Relaxed structures from a DFT study of BMe3 adsorbed on bare C54-TiSi2(001)

They can include metastable forms and reference structures, such as a clean host or a free molecule. Learned potentials proposed many of the starting structures, and made any amorphous part.

A slab (BC3H9Si64Ti32), relaxed in r2SCAN+rVV10 with the first 48 atoms held:
109
Lattice="12.5473 0 0 -1.763 12.492 0 0 0 27" pbc="T T F"
Si 4.962 0.254 5
Ti 2.242 0.781 5
Si 12.07 1.307 5
Si 9.447 1.816 5
Ti 6.727 2.342 5
Si 4.008 2.869 5
Si 1.384 3.377 5
Ti 11.212 3.904 5
Si 8.493 4.43 5
Si 5.869 4.939 5
Ti 3.15 5.465 5
Si 0.43 5.992 5
Si 10.354 6.5 5
Ti 7.635 7.027 5
Si 4.915 7.553 5
Si 2.292 8.062 5
Ti -0.428 8.588 5
Si 9.4 9.115 5
Si 6.776 9.623 5
Ti 4.057 10.15 5
Si 1.337 10.676 5
Si -1.286 11.184 5
Ti 8.542 11.711 5
Si 5.822 12.238 5
Ti 0 0 7.127
Si 9.828 0.527 7.127
Si 7.204 1.035 7.127
Ti 4.485 1.562 7.127
Si 1.765 2.088 7.127
Si 11.689 2.596 7.127
Ti 8.97 3.123 7.127
Si 6.25 3.65 7.127
Si 3.627 4.158 7.127
Ti 0.907 4.684 7.127
Si 10.735 5.211 7.127
Si 8.112 5.719 7.127
Ti 5.392 6.246 7.127
Si 2.673 6.773 7.127
Si 0.049 7.281 7.127
Ti 9.877 7.808 7.127
Si 7.157 8.334 7.127
Si 4.534 8.842 7.127
Ti 1.815 9.369 7.127
Si -0.905 9.896 7.127
Si 9.019 10.404 7.127
Ti 6.299 10.931 7.127
Si 3.58 11.457 7.127
Si 0.956 11.965 7.127
Ti 6.264 0.003 9.248
Si 8.022 2.125 9.248
Ti 2.685 3.126 9.236
Ti -0.872 6.241 9.242
Si 0.919 8.29 9.24
Si 10.011 11.354 9.245
Si 7.094 12.046 9.215
Si 3.547 0.556 9.265
Si 0.86 1.099 9.295
Ti 10.75 1.555 9.334
Si 5.409 2.547 9.275
Si -0.03 3.68 9.311
Si 9.909 4.15 9.251
Ti 7.174 4.694 9.287
Si 4.484 5.152 9.255
Si 1.865 5.678 9.285
Si 8.935 6.8 9.255
Si 6.329 7.287 9.288
Ti 3.625 7.783 9.343
Si 10.823 8.786 9.337
Si 5.359 9.948 9.346
Si 2.741 10.414 9.261
Ti 0.044 10.905 9.317
Ti 8.087 9.396 9.38
Si 8.58 11.834 11.047
Si 3.142 1.814 11.338
Si 0.592 9.412 11.315
Si -0.466 12.384 11.292
Ti 8.357 0.861 11.392
Si 5.667 1.145 11.438
Si 10.252 2.997 11.356
Si 7.731 3.357 11.365
Ti 4.997 3.799 11.385
Si 2.235 4.381 11.434
Si -0.391 5.026 11.42
Ti 9.446 5.463 11.363
Si 6.696 6.073 11.414
Si 4.13 6.214 11.395
Ti 1.45 7 11.388
Si 8.825 7.923 11.429
Ti 5.687 8.532 11.408
Si 3.103 9.316 11.389
Ti 2.15 11.71 11.412
Ti 0.492 2.425 11.491
Si 11.325 7.433 11.482
Si 4.862 11.302 11.519
Ti 10.449 10.126 11.56
Si 7.725 9.878 12.07
H 11.847 1.328 13.37
B -0.842 12.169 13.4
H 1.191 11.059 13.532
H 0.994 1.955 13.615
H -1.247 9.896 13.627
H 9.768 10.852 13.572
H 3.118 0.353 13.716
C 0.285 1.117 13.82
C 10.835 10.879 13.865
C 0.703 11.982 13.907
H 0.126 1.216 14.902
H 10.781 10.848 14.959
H 0.721 11.841 14.997

A slab (BC3H9Si64Ti32), relaxed in r2SCAN+rVV10 with the first 48 atoms held:
109
Lattice="12.5473 0 0 -1.763 12.492 0 0 0 27" pbc="T T F"
Si 4.962 0.254 5
Ti 2.242 0.781 5
Si 12.07 1.307 5
Si 9.447 1.816 5
Ti 6.727 2.342 5
Si 4.008 2.869 5
Si 1.384 3.377 5
Ti 11.212 3.904 5
Si 8.493 4.43 5
Si 5.869 4.939 5
Ti 3.15 5.465 5
Si 0.43 5.992 5
Si 10.354 6.5 5
Ti 7.635 7.027 5
Si 4.915 7.553 5
Si 2.292 8.062 5
Ti -0.428 8.588 5
Si 9.4 9.115 5
Si 6.776 9.623 5
Ti 4.057 10.15 5
Si 1.337 10.676 5
Si -1.286 11.184 5
Ti 8.542 11.711 5
Si 5.822 12.238 5
Ti 0 0 7.127
Si 9.828 0.527 7.127
Si 7.204 1.035 7.127
Ti 4.485 1.562 7.127
Si 1.765 2.088 7.127
Si 11.689 2.596 7.127
Ti 8.97 3.123 7.127
Si 6.25 3.65 7.127
Si 3.627 4.158 7.127
Ti 0.907 4.684 7.127
Si 10.735 5.211 7.127
Si 8.112 5.719 7.127
Ti 5.392 6.246 7.127
Si 2.673 6.773 7.127
Si 0.049 7.281 7.127
Ti 9.877 7.808 7.127
Si 7.157 8.334 7.127
Si 4.534 8.842 7.127
Ti 1.815 9.369 7.127
Si -0.905 9.896 7.127
Si 9.019 10.404 7.127
Ti 6.299 10.931 7.127
Si 3.58 11.457 7.127
Si 0.956 11.965 7.127
Ti -0.873 6.244 9.229
Ti 8.081 9.364 9.239
Si 9.89 11.401 9.216
Ti 4.504 12.489 9.245
Si 3.529 0.581 9.296
Si 0.895 1.08 9.293
Ti 10.751 1.56 9.338
Si 8.051 2.052 9.292
Si 5.435 2.543 9.293
Ti 2.704 3.121 9.252
Si -0.043 3.677 9.34
Si 9.894 4.172 9.293
Ti 7.186 4.683 9.326
Si 4.485 5.173 9.26
Si 1.852 5.658 9.288
Si 8.932 6.818 9.287
Si 6.303 7.308 9.258
Si 0.913 8.302 9.261
Si 10.822 8.796 9.284
Si 5.351 9.945 9.291
Si 2.726 10.44 9.263
Ti 0.032 10.927 9.322
Si 7.242 11.929 9.321
Ti 3.606 7.808 9.353
Si 11.287 0.01 11.259
Si 7.746 3.242 11.382
Ti 5.004 3.852 11.398
Si -0.506 5.055 11.425
Ti 9.36 5.515 11.405
Si 6.658 6.178 11.38
Si 4.14 6.285 11.384
Ti 1.428 6.972 11.379
Si 11.238 7.468 11.428
Si 8.543 8.162 11.435
Ti 5.776 8.627 11.384
Si 3.063 9.328 11.393
Si 0.537 9.42 11.388
Ti 10.408 10.112 11.386
Ti 2.2 11.764 11.397
Si -0.468 12.39 11.376
Ti 8.61 0.748 11.504
Si 5.886 1.209 11.45
Si 3.099 1.924 11.469
Si 10.271 3.023 11.494
Si 2.206 4.321 11.454
Si 7.67 10.543 11.458
Si 4.98 11.301 11.456
Ti 0.304 2.334 11.582
H 9.866 0.298 13.453
H 0.151 1.299 13.522
B 10.661 2.513 13.567
H 8.582 1.557 13.691
H 0.36 3.087 13.692
C 9.638 1.283 13.901
C -0.314 2.229 13.913
H 9.133 4.143 14.071
H 10.807 4.745 14.086
C 10.175 3.876 14.302
H 9.62 1.063 14.977
H -0.189 2.112 14.995
H 10.21 3.734 15.391

A slab (BC3H9Si64Ti32), relaxed in r2SCAN+rVV10 with the first 48 atoms held:
109
Lattice="12.5473 0 0 -1.763 12.492 0 0 0 27" pbc="T T F"
Si 4.962 0.254 5
Ti 2.242 0.781 5
Si 12.07 1.307 5
Si 9.447 1.816 5
Ti 6.727 2.342 5
Si 4.008 2.869 5
Si 1.384 3.377 5
Ti 11.212 3.904 5
Si 8.493 4.43 5
Si 5.869 4.939 5
Ti 3.15 5.465 5
Si 0.43 5.992 5
Si 10.354 6.5 5
Ti 7.635 7.027 5
Si 4.915 7.553 5
Si 2.292 8.062 5
Ti -0.428 8.588 5
Si 9.4 9.115 5
Si 6.776 9.623 5
Ti 4.057 10.15 5
Si 1.337 10.676 5
Si -1.286 11.184 5
Ti 8.542 11.711 5
Si 5.822 12.238 5
Ti 0 0 7.127
Si 9.828 0.527 7.127
Si 7.204 1.035 7.127
Ti 4.485 1.562 7.127
Si 1.765 2.088 7.127
Si 11.689 2.596 7.127
Ti 8.97 3.123 7.127
Si 6.25 3.65 7.127
Si 3.627 4.158 7.127
Ti 0.907 4.684 7.127
Si 10.735 5.211 7.127
Si 8.112 5.719 7.127
Ti 5.392 6.246 7.127
Si 2.673 6.773 7.127
Si 0.049 7.281 7.127
Ti 9.877 7.808 7.127
Si 7.157 8.334 7.127
Si 4.534 8.842 7.127
Ti 1.815 9.369 7.127
Si -0.905 9.896 7.127
Si 9.019 10.404 7.127
Ti 6.299 10.931 7.127
Si 3.58 11.457 7.127
Si 0.956 11.965 7.127
Si 8.075 2.033 9.216
Ti 2.69 3.12 9.245
Ti 8.096 9.367 9.228
Ti 4.504 12.488 9.239
Si 3.537 0.576 9.29
Si 0.912 1.071 9.263
Ti 10.765 1.558 9.322
Si 5.428 2.56 9.321
Si -0.049 3.704 9.296
Si 9.865 4.203 9.293
Ti 7.173 4.682 9.337
Si 4.473 5.175 9.292
Si 1.858 5.667 9.293
Ti -0.874 6.244 9.252
Si 8.927 6.8 9.34
Si 6.317 7.295 9.293
Ti 3.609 7.805 9.326
Si 0.908 8.296 9.26
Si 10.822 8.781 9.288
Si 5.355 9.941 9.287
Si 2.726 10.431 9.258
Si 9.883 11.425 9.261
Si 7.244 11.919 9.284
Ti 0.029 10.931 9.353
Si 7.709 3.133 11.26
Si 11.27 0.052 11.388
Ti 8.594 0.743 11.386
Ti 0.386 2.395 11.397
Si 10.265 3.021 11.376
Si 4.168 6.365 11.382
Ti 1.427 6.975 11.398
Si 8.465 8.179 11.425
Ti 5.783 8.638 11.405
Si 3.081 9.3 11.38
Si 0.562 9.407 11.384
Ti 10.398 10.095 11.379
Si 7.66 10.592 11.428
Si 4.966 11.285 11.435
Ti 2.199 11.75 11.384
Si -0.514 12.451 11.393
Si 5.856 1.174 11.458
Si 3.166 1.932 11.456
Ti 5.032 3.871 11.504
Si 2.308 4.332 11.45
Si -0.478 5.047 11.469
Si 6.694 6.146 11.493
Si 11.176 7.444 11.454
Ti 9.274 5.457 11.583
H 6.287 3.424 13.453
H 9.121 4.421 13.525
B 7.085 5.638 13.566
H 5.005 4.684 13.692
H 9.333 6.209 13.691
C 6.061 4.409 13.901
C 8.657 5.354 13.914
H 5.558 7.271 14.068
H 7.233 7.87 14.085
C 6.6 7.002 14.3
H 6.044 4.189 14.977
H 8.78 5.239 14.996
H 6.634 6.859 15.39

A slab (BC3H9Si64Ti32), relaxed in r2SCAN+rVV10 with the first 48 atoms held:
109
Lattice="12.5473 0 0 -1.763 12.492 0 0 0 27" pbc="T T F"
Si 4.962 0.254 5
Ti 2.242 0.781 5
Si 12.07 1.307 5
Si 9.447 1.816 5
Ti 6.727 2.342 5
Si 4.008 2.869 5
Si 1.384 3.377 5
Ti 11.212 3.904 5
Si 8.493 4.43 5
Si 5.869 4.939 5
Ti 3.15 5.465 5
Si 0.43 5.992 5
Si 10.354 6.5 5
Ti 7.635 7.027 5
Si 4.915 7.553 5
Si 2.292 8.062 5
Ti -0.428 8.588 5
Si 9.4 9.115 5
Si 6.776 9.623 5
Ti 4.057 10.15 5
Si 1.337 10.676 5
Si -1.286 11.184 5
Ti 8.542 11.711 5
Si 5.822 12.238 5
Ti 0 0 7.127
Si 9.828 0.527 7.127
Si 7.204 1.035 7.127
Ti 4.485 1.562 7.127
Si 1.765 2.088 7.127
Si 11.689 2.596 7.127
Ti 8.97 3.123 7.127
Si 6.25 3.65 7.127
Si 3.627 4.158 7.127
Ti 0.907 4.684 7.127
Si 10.735 5.211 7.127
Si 8.112 5.719 7.127
Ti 5.392 6.246 7.127
Si 2.673 6.773 7.127
Si 0.049 7.281 7.127
Ti 9.877 7.808 7.127
Si 7.157 8.334 7.127
Si 4.534 8.842 7.127
Ti 1.815 9.369 7.127
Si -0.905 9.896 7.127
Si 9.019 10.404 7.127
Ti 6.299 10.931 7.127
Si 3.58 11.457 7.127
Si 0.956 11.965 7.127
Ti 6.264 0.002 9.249
Ti 2.684 3.125 9.238
Ti -0.872 6.242 9.242
Si 0.919 8.291 9.24
Si 10.008 11.357 9.247
Si 7.093 12.05 9.215
Si 3.547 0.555 9.263
Si 0.86 1.098 9.296
Ti 10.749 1.557 9.334
Si 8.02 2.131 9.251
Si 5.41 2.548 9.275
Si -0.03 3.681 9.31
Si 9.909 4.152 9.251
Ti 7.173 4.695 9.278
Si 4.484 5.15 9.256
Si 1.866 5.678 9.284
Si 8.933 6.8 9.256
Si 6.332 7.282 9.292
Ti 3.627 7.781 9.344
Si 10.822 8.787 9.337
Si 5.359 9.946 9.348
Si 2.742 10.412 9.26
Ti 0.043 10.906 9.317
Ti 8.086 9.396 9.38
Si 8.572 11.834 11.05
Si 3.142 1.805 11.336
Si 0.591 9.413 11.316
Si -0.465 12.384 11.294
Ti 8.352 0.871 11.393
Si 5.666 1.14 11.439
Si 10.247 2.996 11.355
Si 7.726 3.381 11.37
Ti 4.994 3.794 11.388
Si 2.23 4.388 11.432
Si -0.391 5.027 11.419
Ti 9.452 5.465 11.366
Si 6.704 6.051 11.42
Si 4.134 6.212 11.397
Ti 1.451 7.001 11.387
Si 8.826 7.923 11.43
Ti 5.687 8.525 11.409
Si 3.105 9.315 11.388
Ti 2.151 11.708 11.409
Ti 0.489 2.425 11.49
Si 11.326 7.436 11.481
Si 4.869 11.298 11.52
Ti 10.447 10.13 11.562
Si 7.723 9.873 12.071
H 11.829 1.32 13.358
B -0.855 12.168 13.399
H 1.182 11.07 13.534
H 0.971 1.954 13.616
H -1.242 9.895 13.632
H 9.763 10.834 13.561
H 3.1 0.362 13.725
C 0.264 1.114 13.816
C 10.828 10.873 13.862
C 0.689 11.988 13.913
H 0.097 1.212 14.896
H 10.761 10.849 14.955
H 0.702 11.843 15.003

A slab (BC3H9Si64Ti32), relaxed in r2SCAN+rVV10 with the first 48 atoms held:
109
Lattice="12.5473 0 0 -1.763 12.492 0 0 0 27" pbc="T T F"
Si 4.962 0.254 5
Ti 2.242 0.781 5
Si 12.07 1.307 5
Si 9.447 1.816 5
Ti 6.727 2.342 5
Si 4.008 2.869 5
Si 1.384 3.377 5
Ti 11.212 3.904 5
Si 8.493 4.43 5
Si 5.869 4.939 5
Ti 3.15 5.465 5
Si 0.43 5.992 5
Si 10.354 6.5 5
Ti 7.635 7.027 5
Si 4.915 7.553 5
Si 2.292 8.062 5
Ti -0.428 8.588 5
Si 9.4 9.115 5
Si 6.776 9.623 5
Ti 4.057 10.15 5
Si 1.337 10.676 5
Si -1.286 11.184 5
Ti 8.542 11.711 5
Si 5.822 12.238 5
Ti 0 0 7.127
Si 9.828 0.527 7.127
Si 7.204 1.035 7.127
Ti 4.485 1.562 7.127
Si 1.765 2.088 7.127
Si 11.689 2.596 7.127
Ti 8.97 3.123 7.127
Si 6.25 3.65 7.127
Si 3.627 4.158 7.127
Ti 0.907 4.684 7.127
Si 10.735 5.211 7.127
Si 8.112 5.719 7.127
Ti 5.392 6.246 7.127
Si 2.673 6.773 7.127
Si 0.049 7.281 7.127
Ti 9.877 7.808 7.127
Si 7.157 8.334 7.127
Si 4.534 8.842 7.127
Ti 1.815 9.369 7.127
Si -0.905 9.896 7.127
Si 9.019 10.404 7.127
Ti 6.299 10.931 7.127
Si 3.58 11.457 7.127
Si 0.956 11.965 7.127
Si 1.826 5.742 9.223
Ti 11.648 6.259 9.245
Ti 8.097 9.367 9.249
Ti 4.53 12.472 9.226
Si 3.564 0.533 9.291
Si 0.907 1.061 9.268
Si 8.055 2.066 9.258
Si 5.428 2.557 9.345
Ti 2.693 3.12 9.321
Si -0.038 3.718 9.287
Si 9.873 4.194 9.258
Ti 7.184 4.677 9.336
Si 4.479 5.175 9.309
Si 8.927 6.817 9.293
Si 6.309 7.304 9.266
Ti 3.613 7.81 9.306
Si 0.886 8.326 9.254
Si 10.818 8.808 9.293
Si 5.369 9.925 9.29
Si 2.753 10.409 9.256
Ti 0.025 10.937 9.326
Si 9.871 11.426 9.264
Si 7.253 11.913 9.289
Ti 10.764 1.563 9.355
Si 2.107 4.572 11.269
Si 11.319 0.055 11.4
Ti 8.588 0.746 11.383
Si 5.847 1.13 11.417
Ti 0.381 2.408 11.391
Si 10.239 3.08 11.385
Si 7.678 3.18 11.376
Ti 9.355 5.508 11.397
Si 6.66 6.159 11.392
Si 4.115 6.391 11.399
Ti 1.407 7.03 11.384
Ti 5.782 8.611 11.411
Si 3.083 9.232 11.368
Si 0.539 9.47 11.372
Ti 10.399 10.112 11.4
Si 4.996 11.252 11.412
Ti 2.258 11.703 11.405
Si -0.429 12.462 11.387
Si 3.234 1.769 11.489
Si -0.47 5.069 11.465
Si 11.245 7.45 11.458
Si 8.517 8.183 11.465
Si 7.647 10.575 11.457
Ti 4.864 3.832 11.582
H 1.125 2.145 13.622
B 3.422 2.406 13.576
H 5.583 3.311 13.617
H 4.317 4.6 13.553
H 1.612 3.866 13.778
C 4.535 3.564 13.899
H 3.17 0.176 14.036
C 1.909 2.839 14.006
H 4.875 0.684 14.062
C 3.851 1.007 14.282
H 4.61 3.69 14.984
H 1.798 2.728 15.095
H 3.788 1.119 15.373

The free adsorbate (BC3H9), relaxed in r2SCAN+rVV10:
13
BC3H9
B -0.002 -0.005 0.006
C -0.619 1.434 -0.076
H -1.124 1.626 0.88
H -1.411 1.503 -0.827
H 0.096 2.244 -0.234
C 1.551 -0.179 0.135
H 1.938 0.431 0.958
H 1.902 -1.203 0.266
H 2.033 0.234 -0.76
C -0.936 -1.262 -0.051
H -0.669 -2.008 0.703
H -0.755 -1.762 -1.012
H -2.005 -1.055 0.011

A slab (BC3H9Si64Ti32), relaxed in rev-vdW-DF2 with the first 48 atoms held:
109
Lattice="12.6175 0 0 -1.7729 12.5619 0 0 0 27.1512" pbc="T T F"
Si 4.99 0.255 5.028
Ti 2.255 0.785 5.028
Si 12.138 1.314 5.028
Si 9.5 1.826 5.028
Ti 6.765 2.355 5.028
Si 4.03 2.885 5.028
Si 1.392 3.396 5.028
Ti 11.275 3.926 5.028
Si 8.541 4.455 5.028
Si 5.902 4.967 5.028
Ti 3.168 5.496 5.028
Si 0.432 6.026 5.028
Si 10.412 6.536 5.028
Ti 7.678 7.066 5.028
Si 4.942 7.595 5.028
Si 2.305 8.107 5.028
Ti -0.43 8.636 5.028
Si 9.453 9.166 5.028
Si 6.814 9.677 5.028
Ti 4.08 10.207 5.028
Si 1.344 10.736 5.028
Si -1.293 11.247 5.028
Ti 8.59 11.777 5.028
Si 5.855 12.306 5.028
Ti 0 0 7.167
Si 9.883 0.53 7.167
Si 7.244 1.041 7.167
Ti 4.51 1.571 7.167
Si 1.775 2.1 7.167
Si 11.755 2.611 7.167
Ti 9.02 3.141 7.167
Si 6.285 3.67 7.167
Si 3.647 4.181 7.167
Ti 0.912 4.71 7.167
Si 10.795 5.24 7.167
Si 8.157 5.751 7.167
Ti 5.422 6.281 7.167
Si 2.688 6.811 7.167
Si 0.049 7.322 7.167
Ti 9.932 7.852 7.167
Si 7.197 8.381 7.167
Si 4.559 8.892 7.167
Ti 1.825 9.421 7.167
Si -0.91 9.951 7.167
Si 9.069 10.462 7.167
Ti 6.334 10.992 7.167
Si 3.6 11.521 7.167
Si 0.961 12.032 7.167
Ti 6.301 -0.001 9.302
Si 3.574 0.556 9.311
Si 8.074 2.14 9.299
Si 5.433 2.563 9.325
Ti 2.698 3.142 9.294
Si 9.954 4.171 9.304
Ti 7.212 4.723 9.338
Si 4.514 5.189 9.308
Si 1.864 5.713 9.332
Ti -0.88 6.278 9.295
Si 8.989 6.841 9.306
Si 6.359 7.328 9.335
Si 0.929 8.344 9.293
Si 2.755 10.465 9.311
Si 10.065 11.422 9.296
Si 7.139 12.098 9.277
Si 0.855 1.094 9.35
Ti 10.812 1.566 9.376
Si -0.023 3.703 9.357
Ti 3.643 7.827 9.389
Si 10.88 8.837 9.386
Ti 8.133 9.446 9.422
Si 5.401 9.998 9.392
Ti 0.047 10.967 9.359
Si 8.661 11.951 11.136
Ti 8.393 0.87 11.444
Si 3.153 1.803 11.403
Si 10.307 2.997 11.422
Si 7.76 3.383 11.434
Ti 5.013 3.827 11.436
Ti 9.495 5.491 11.413
Ti 1.442 7.041 11.438
Si 0.595 9.483 11.382
Ti 2.175 11.773 11.449
Si -0.476 12.423 11.357
Si 5.7 1.16 11.499
Ti 0.489 2.432 11.532
Si 2.231 4.42 11.498
Si -0.407 5.042 11.481
Si 6.731 6.108 11.478
Si 4.134 6.266 11.461
Si 11.376 7.492 11.541
Si 8.847 7.969 11.503
Ti 5.721 8.575 11.459
Si 3.13 9.356 11.458
Ti 10.507 10.188 11.611
Si 4.942 11.341 11.572
Si 7.739 9.962 12.104
H 11.864 1.27 13.393
B -0.878 12.199 13.464
H 9.807 10.844 13.609
H 1.192 11.136 13.591
H 0.94 1.925 13.662
H -1.248 9.912 13.693
H 3.072 0.37 13.81
C 0.233 1.073 13.866
C 10.88 10.894 13.919
C 0.668 12.042 13.985
H 0.055 1.178 14.953
H 10.799 10.872 15.02
H 0.679 11.878 15.082

A slab (BC3H9Si64Ti32), relaxed in vdW-DF2 with the first 48 atoms held:
109
Lattice="12.8861 0 0 -1.8106 12.8293 0 0 0 27.729" pbc="T T F"
Si 5.096 0.261 5.135
Ti 2.303 0.802 5.135
Si 12.396 1.342 5.135
Si 9.702 1.865 5.135
Ti 6.909 2.405 5.135
Si 4.116 2.946 5.135
Si 1.421 3.468 5.135
Ti 11.515 4.009 5.135
Si 8.722 4.55 5.135
Si 6.028 5.072 5.135
Ti 3.235 5.613 5.135
Si 0.442 6.154 5.135
Si 10.634 6.676 5.135
Ti 7.841 7.217 5.135
Si 5.048 7.757 5.135
Si 2.354 8.28 5.135
Ti -0.44 8.82 5.135
Si 9.654 9.361 5.135
Si 6.959 9.883 5.135
Ti 4.166 10.424 5.135
Si 1.373 10.964 5.135
Si -1.321 11.486 5.135
Ti 8.773 12.027 5.135
Si 5.979 12.568 5.135
Ti 0 0 7.319
Si 10.093 0.541 7.319
Si 7.399 1.063 7.319
Ti 4.606 1.604 7.319
Si 1.813 2.144 7.319
Si 12.005 2.666 7.319
Ti 9.212 3.207 7.319
Si 6.419 3.749 7.319
Si 3.725 4.27 7.319
Ti 0.931 4.811 7.319
Si 11.025 5.352 7.319
Si 8.331 5.873 7.319
Ti 5.538 6.415 7.319
Si 2.745 6.956 7.319
Si 0.05 7.478 7.319
Ti 10.144 8.019 7.319
Si 7.35 8.559 7.319
Si 4.656 9.081 7.319
Ti 1.864 9.622 7.319
Si -0.929 10.163 7.319
Si 9.262 10.685 7.319
Ti 6.469 11.226 7.319
Si 3.677 11.766 7.319
Si 0.982 12.288 7.319
Si 3.638 0.618 9.473
Si 0.859 1.046 9.548
Ti 11.022 1.6 9.521
Si 8.205 2.197 9.485
Si 5.549 2.605 9.496
Ti 2.724 3.237 9.502
Si -0.083 3.734 9.47
Si 10.206 4.248 9.542
Si 4.535 5.351 9.537
Si 1.928 5.888 9.496
Si 9.204 6.999 9.547
Si 6.581 7.444 9.493
Si 11.093 9.03 9.463
Si 5.664 10.128 9.486
Si 2.72 10.741 9.456
Si 10.217 11.734 9.456
Si 7.268 12.329 9.483
Ti 7.351 4.822 9.561
Ti -0.848 6.379 9.595
Ti 3.725 8.003 9.554
Si 0.999 8.613 9.561
Ti 8.336 9.627 9.608
Ti 0.029 11.23 9.552
Ti 4.609 12.813 9.597
Si 4.121 10.297 11.38
Si 8.786 12.168 11.376
Si 1.042 4.734 11.481
Ti 8.586 0.872 11.6
Si 3.085 1.75 11.597
Ti 5.179 4.001 11.579
Ti 9.685 5.58 11.644
Ti 6.126 8.77 11.608
Ti 10.724 10.438 11.598
Ti 2.191 12.077 11.6
Ti 0.277 2.35 11.669
Si 10.465 2.997 11.683
Si 8.028 3.413 11.7
Si 6.578 6.268 11.713
Si 4.082 6.456 11.742
Ti 1.453 7.256 11.667
Si -1.091 8.126 11.656
Si -0.645 12.701 11.688
Si 5.558 1.45 11.783
Si 9.204 8.146 11.817
Si 0.801 9.805 11.755
Si 8.18 10.123 12.548
Si -0.755 5.955 12.55
Si 4.737 12.314 12.583
H 1.048 2.648 13.946
H 12.181 2.175 14.008
C 0.267 2.119 14.521
H 2.918 0.991 14.813
H 9.701 12.556 14.757
B 0.679 0.652 14.972
H 0.661 12.122 15.103
C 2.192 0.333 15.3
H 10.945 11.392 15.265
C 10.625 12.437 15.329
H 0.136 2.757 15.409
H 2.327 0.473 16.385
H 10.353 12.603 16.384

A slab (BC3H9Si64Ti32), relaxed in optB88-vdW with the first 48 atoms held:
109
Lattice="12.6778 0 0 -1.7814 12.6219 0 0 0 27.2808" pbc="T T F"
Si 5.014 0.257 5.052
Ti 2.265 0.789 5.052
Si 12.195 1.321 5.052
Si 9.545 1.835 5.052
Ti 6.797 2.366 5.052
Si 4.05 2.899 5.052
Si 1.398 3.412 5.052
Ti 11.329 3.945 5.052
Si 8.581 4.476 5.052
Si 5.93 4.99 5.052
Ti 3.183 5.522 5.052
Si 0.434 6.054 5.052
Si 10.462 6.568 5.052
Ti 7.714 7.1 5.052
Si 4.966 7.632 5.052
Si 2.316 8.146 5.052
Ti -0.433 8.677 5.052
Si 9.498 9.21 5.052
Si 6.847 9.723 5.052
Ti 4.099 10.256 5.052
Si 1.351 10.787 5.052
Si -1.299 11.3 5.052
Ti 8.631 11.833 5.052
Si 5.883 12.365 5.052
Ti 0 0 7.201
Si 9.93 0.532 7.201
Si 7.279 1.046 7.201
Ti 4.532 1.578 7.201
Si 1.783 2.11 7.201
Si 11.811 2.623 7.201
Ti 9.063 3.156 7.201
Si 6.315 3.688 7.201
Si 3.665 4.201 7.201
Ti 0.916 4.733 7.201
Si 10.847 5.265 7.201
Si 8.196 5.779 7.201
Ti 5.448 6.311 7.201
Si 2.701 6.843 7.201
Si 0.049 7.357 7.201
Ti 9.98 7.889 7.201
Si 7.231 8.421 7.201
Si 4.581 8.934 7.201
Ti 1.834 9.466 7.201
Si -0.914 9.999 7.201
Si 9.113 10.512 7.201
Ti 6.364 11.045 7.201
Si 3.617 11.576 7.201
Si 0.966 12.089 7.201
Si 3.596 0.559 9.339
Si 8.112 2.153 9.338
Ti 2.714 3.158 9.337
Si 10.007 4.183 9.342
Si 4.54 5.212 9.35
Ti -0.883 6.31 9.327
Si 9.028 6.878 9.349
Si 0.933 8.392 9.334
Si 2.77 10.509 9.343
Si 10.101 11.49 9.349
Si 7.172 12.157 9.313
Ti 4.551 12.619 9.335
Si 0.848 1.1 9.401
Ti 10.866 1.578 9.411
Si 5.461 2.564 9.358
Si -0.02 3.727 9.398
Ti 7.246 4.749 9.387
Si 1.876 5.741 9.366
Si 6.392 7.365 9.379
Ti 3.664 7.86 9.438
Si 10.931 8.875 9.426
Si 5.432 10.057 9.44
Ti 0.038 11.023 9.415
Ti 8.174 9.481 9.466
Si 8.644 11.949 11.186
Si 3.194 1.784 11.435
Ti 9.553 5.511 11.443
Si 0.609 9.521 11.441
Si -0.467 12.52 11.423
Ti 8.422 0.873 11.477
Si 10.352 3.001 11.468
Si 7.825 3.396 11.481
Ti 5.058 3.826 11.458
Si 2.214 4.471 11.54
Si -0.413 5.085 11.533
Si 6.77 6.176 11.531
Si 4.172 6.258 11.524
Ti 1.46 7.079 11.466
Ti 5.725 8.622 11.498
Si 3.135 9.417 11.502
Ti 2.172 11.818 11.464
Si 5.723 1.112 11.578
Ti 0.496 2.459 11.575
Si 11.464 7.513 11.598
Si 8.984 7.997 11.568
Ti 10.564 10.24 11.633
Si 4.941 11.424 11.647
Si 7.811 9.925 12.185
H 11.923 1.343 13.491
B -0.878 12.345 13.551
H 0.929 2.015 13.723
H -1.281 10.064 13.721
H 9.862 11.031 13.68
H 1.203 11.307 13.666
H 3.063 0.463 13.949
C 0.238 1.158 13.944
C 10.927 11.045 13.984
C 0.66 12.187 14.084
H 0.083 1.269 15.031
H 10.87 10.982 15.083
H 0.65 11.981 15.17

The free adsorbate (BC3H9), relaxed in optB88-vdW:
13
BC3H9
B -0.009 -0.011 -0.003
C 1.034 -0.237 -1.155
H 1.814 0.539 -1.067
H 0.588 -0.07 -2.147
H 1.537 -1.21 -1.153
C -0.09 -1.017 1.2
H 0.819 -0.875 1.812
H -0.949 -0.882 1.867
H -0.048 -2.066 0.875
C -0.957 1.24 -0.047
H -1.129 1.685 0.942
H -1.948 0.877 -0.373
H -0.662 2.027 -0.751
